Relaxed structures: Ia-3 In2O3(100) on Fd-3m Gd2Ti2O7(100)

1 cell of In2O3(100) on 2 of Gd2Ti2O7(100), with [010] along [001]; the film is strained by −0.2% and −0.2% in the plane and +0.2% along its normal. The learned potential PET-MAD placed the film on the substrate, for up to three pairs of terminations. DFT then relaxed up to 6 Å on each side of the interface, with the rest of the substrate held and the rest of the film rigid, and the same atoms of each slab alone.

The interface (Gd32In64O208Ti32), relaxed in r2SCAN+rVV10:
336
Lattice="7.1646 7.1646 0 -7.1646 7.1646 0 0 0 60.48" pbc="T T F"
O -2.132 5.145 7.567
O 5.033 5.145 7.567
O -2.135 9.179 7.572
O 5.03 9.179 7.572
Ti -2.216 3.58 8.476
Gd -1.688 7.16 8.486
Gd 5.477 7.16 8.486
Ti -2.216 10.744 8.476
O 3.422 3.583 9.604
O 3.422 10.748 9.604
O -3.311 7.164 9.818
O 3.854 7.164 9.818
O -1.302 2.287 9.887
O -1.3 4.877 9.885
O -1.302 9.452 9.887
O -1.3 12.042 9.885
O -0.029 7.164 10.315
O 7.136 7.164 10.315
Gd -3.489 5.367 10.983
Gd 3.675 5.367 10.983
Gd -3.487 8.965 10.981
Gd 3.678 8.965 10.981
Ti -0.191 1.732 11.162
Ti -0.192 5.425 11.165
Ti -0.191 8.897 11.162
Ti -0.192 12.59 11.165
O 0.037 3.582 11.94
O 0.037 10.747 11.94
O -5.589 5.686 12.104
O 1.576 5.686 12.104
O -5.588 8.645 12.103
O 1.577 8.645 12.103
O -3.544 3.581 12.347
O -1.533 5.698 12.348
O 5.631 5.698 12.348
O -1.532 8.631 12.349
O 5.633 8.631 12.349
O -3.544 10.746 12.347
O -3.558 7.163 12.861
O 3.606 7.163 12.861
Gd 1.781 3.582 13.473
Ti -5.279 7.165 13.451
Ti 1.885 7.165 13.451
Gd 1.781 10.747 13.473
Gd -1.816 3.583 13.592
Gd -1.816 10.747 13.592
Ti -1.77 7.165 13.693
Ti 5.394 7.165 13.693
O 0 0 14.34
O 0 7.165 14.34
O 0 3.582 14.808
O -5.043 5.704 14.808
O -2.122 5.704 14.808
O 2.122 5.704 14.808
O 5.043 5.704 14.808
O -5.043 8.625 14.808
O -2.122 8.625 14.808
O 2.122 8.625 14.808
O 5.043 8.625 14.808
O 0 10.747 14.808
O -3.582 3.582 15.276
O 3.582 3.582 15.276
Gd 0 1.791 16.075
Ti -3.582 5.373 16.075
Gd 0 5.373 16.075
Ti 3.582 5.373 16.075
Ti -3.582 8.956 16.075
Gd 0 8.956 16.075
Ti 3.582 8.956 16.075
Gd 0 12.538 16.075
O -3.582 7.165 16.873
O 3.582 7.165 16.873
O 0 0 17.341
O -2.122 2.122 17.341
O 2.122 2.122 17.341
O -5.043 5.043 17.341
O -2.122 5.043 17.341
O 2.122 5.043 17.341
O 5.043 5.043 17.341
O 0 7.165 17.341
O -2.122 9.286 17.341
O 2.122 9.286 17.341
O 0 3.582 17.809
O 0 10.747 17.809
Ti -1.791 3.582 18.608
Ti 1.791 3.582 18.608
Gd -5.373 7.165 18.608
Gd -1.791 7.165 18.608
Gd 1.791 7.165 18.608
Gd 5.373 7.165 18.608
Ti -1.791 10.747 18.608
Ti 1.791 10.747 18.608
O -3.582 3.582 19.407
O 3.582 3.582 19.407
O -1.461 2.122 19.874
O 1.46 2.122 19.874
O -1.46 5.043 19.874
O 1.46 5.043 19.874
O -3.582 7.165 19.874
O 3.582 7.165 19.874
O -1.46 9.286 19.874
O 1.46 9.286 19.874
O -1.461 12.207 19.874
O 1.46 12.207 19.874
O 0 0 20.342
O 0 7.165 20.342
Ti 0 1.791 21.141
Gd -3.582 5.373 21.141
Ti 0 5.373 21.141
Gd 3.582 5.373 21.141
Gd -3.582 8.956 21.141
Ti 0 8.956 21.141
Gd 3.582 8.956 21.141
Ti 0 12.538 21.141
O 0 3.582 21.94
O 0 10.747 21.94
O -1.46 1.461 22.407
O 1.46 1.461 22.407
O -3.582 3.582 22.407
O 3.582 3.582 22.407
O -5.704 5.704 22.407
O -1.46 5.704 22.407
O 1.461 5.704 22.407
O 5.704 5.704 22.407
O -1.46 8.625 22.407
O 1.46 8.625 22.407
O -3.582 7.165 22.875
O 3.582 7.165 22.875
Ti 1.756 7.149 23.587
Ti -5.356 7.183 23.589
Gd 1.76 10.766 23.63
Gd -1.757 3.641 23.709
Gd 1.763 3.622 23.709
Ti -1.709 7.176 23.746
Ti 5.406 7.199 23.663
Gd -1.767 10.71 23.694
O 0.011 7.197 24.218
O 0.013 14.313 24.302
O 0.001 3.611 24.943
O 2.006 8.657 24.9
O 0.028 10.789 24.914
O -5.139 5.664 24.971
O -5.127 8.678 24.962
O 5.136 8.658 25.002
O -1.965 5.675 25.117
O 1.968 5.707 25.058
O 5.172 5.686 25.053
O -1.945 8.7 25.107
O -3.555 3.579 25.213
O 3.597 3.62 25.209
Ti -3.624 5.404 26.027
Ti 3.524 5.432 26.025
Ti 3.412 8.95 25.999
Gd 0.013 1.661 26.117
Ti -3.61 8.975 26.052
Gd 0.002 12.638 26.159
Gd 0.196 9.109 26.407
Gd 0.071 5.222 26.635
O -3.584 7.173 26.641
O 3.7 7.233 26.705
O 0.32 7.26 27.35
O -6.53 7.131 27.367
O 2.379 9.409 27.402
O 0.454 3.188 27.511
O -3.98 4.813 27.681
O 3.097 4.91 27.656
O -3.967 9.464 27.711
O 0.28 11.031 27.722
Gd 2.209 7.033 28.557
Gd -4.813 7.295 28.635
Ti 1.88 3.625 28.794
O 0.916 5.212 28.793
Ti 1.836 11.017 28.755
O 1.498 1.823 29.65
O -5.239 5.399 29.899
O 1.888 9.709 29.901
O 2.51 3.988 30.502
O 2.65 7.097 30.609
In 1.828 2.281 31.657
In 2.573 8.85 31.715
In -5.014 5.495 31.982
In 2.305 5.547 31.985
O -4.548 7.65 32.426
O 0.242 5.506 32.73
O 1.869 10.588 32.685
O 0.111 2.039 32.785
O 4.298 5.593 32.827
O 4.334 9.095 32.772
O -3.272 5.377 33.149
O 2.305 3.668 33.236
O 0.496 12.902 33.221
O 2.13 7.444 33.277
In 0.283 3.784 34.012
In 4.151 7.353 34.025
In -3.371 3.491 34.07
In -3.287 7.224 34.116
In -6.572 7.64 34.075
In 4.072 4.097 34.243
In 0.345 7.004 34.201
In 0.504 11.068 34.225
O 0.429 9.006 35.048
O -3.19 9.256 35.02
O -1.566 3.862 35.105
O 5.98 7.277 35.134
O -1.536 7.07 35.342
O -1.24 11.194 35.425
O 0.729 5.4 35.532
O 3.672 5.723 35.546
O -4.916 7.057 35.451
O 2.166 11.253 35.502
O 0.648 2.175 35.553
O 3.767 8.965 35.555
In -1.378 1.991 36.316
In -1.379 9.12 36.275
In -1.143 5.309 36.643
In -4.752 8.924 36.633
In 2 9.374 36.643
In 5.542 5.824 36.662
In -4.96 5.576 37.01
In 2.2 5.571 37.032
O 2.037 3.52 37.762
O -2.91 5.732 37.764
O 2.371 7.621 37.763
O -2.846 9.049 37.85
O 0.153 12.571 37.764
O -1.281 3.456 37.853
O 5.69 7.684 37.854
O 0.09 9.254 37.851
O 4.058 5.409 38.219
O 0.35 5.731 38.218
O -5.12 7.427 38.218
O 2.364 10.877 38.22
In 0.413 3.78 39.192
In -2.929 4.022 39.193
In -6.991 7.119 39.194
In -3.17 7.362 39.191
In 3.995 7.361 39.192
In 0.652 7.604 39.191
In -3.409 10.701 39.19
In 0.412 10.944 39.192
O 0.476 1.828 40.166
O -1.219 7.295 40.165
O 3.933 9.314 40.166
O -1.538 11.008 40.166
O 2.107 4.101 40.532
O -3.493 5.673 40.533
O 2.301 7.038 40.531
O 0.737 12.632 40.533
O -1.211 4.038 40.622
O 5.619 7.102 40.623
O -3.429 8.989 40.621
O 0.673 9.315 40.62
In -1.379 1.989 41.394
In -1.378 9.152 41.396
In 1.962 2.227 41.735
In -1.62 5.81 41.736
In 2.446 8.914 41.733
In -1.137 12.496 41.735
In -4.96 5.571 42.076
In 2.203 5.571 42.076
O -4.794 7.621 42.849
O 2.037 10.685 42.848
O 0.09 2.089 42.938
O 0.153 5.406 42.851
O 4.255 5.732 42.85
O -1.474 7.684 42.94
O 4.318 9.049 42.937
O -1.281 10.621 42.939
O 2.364 3.712 43.306
O -3.107 5.409 43.305
O 2.044 7.427 43.304
O 0.35 12.896 43.305
In -3.409 3.536 44.276
In 0.412 3.779 44.279
In 0.174 7.119 44.281
In -3.169 7.361 44.279
In 3.995 7.362 44.278
In -6.513 7.604 44.278
In 0.413 10.944 44.278
In -2.929 11.187 44.28
O -1.538 3.844 45.253
O 5.945 7.295 45.252
O 0.476 8.992 45.253
O -3.232 9.314 45.252
O 0.737 5.468 45.619
O 3.672 5.673 45.62
O -4.863 7.038 45.617
O 2.107 11.266 45.618
O 0.673 2.151 45.707
O -1.545 7.102 45.709
O 3.735 8.989 45.707
O -1.211 11.203 45.708
In -1.378 9.152 46.44
In -1.378 1.988 46.469
In -1.168 5.35 46.829
In 5.576 5.791 46.828
In -4.712 8.899 46.811
In 1.956 9.404 46.811
In -4.96 5.57 47.131
In 2.205 5.57 47.186
O -2.948 5.741 47.898
O -2.855 8.979 47.919
O 0.097 9.323 47.92
O 0.193 12.562 47.897
O -1.339 3.47 48.046
O 5.75 7.67 48.044
O 2.081 3.512 48.095
O 2.333 7.629 48.095
O -5.112 7.437 48.349
O 2.359 10.865 48.347
O 4.011 5.449 48.436
O 0.401 5.693 48.436
In 0.346 3.718 49.301
In 4.065 7.425 49.303
In 0.48 7.737 49.275
In -3.233 10.567 49.273
In -3.026 4.08 49.354
In -6.894 7.059 49.355
In -3.283 7.377 49.457
In 0.527 10.927 49.454
O -1.289 7.231 50.126
O -1.464 11.071 50.127
O 0.407 1.821 50.22
O 4.01 9.321 50.219
O -3.447 5.584 50.704
O -3.357 9.082 50.728
O 0.61 9.221 50.728
O 0.696 12.718 50.702
O -0.961 4.063 51.069
O 5.379 7.076 51.067
In -1.374 1.989 51.213
In -1.375 9.153 51.738
In -1.695 5.947 51.764
In -1.054 12.355 51.765
O -1.358 7.458 52.976
O -1.398 10.845 52.977
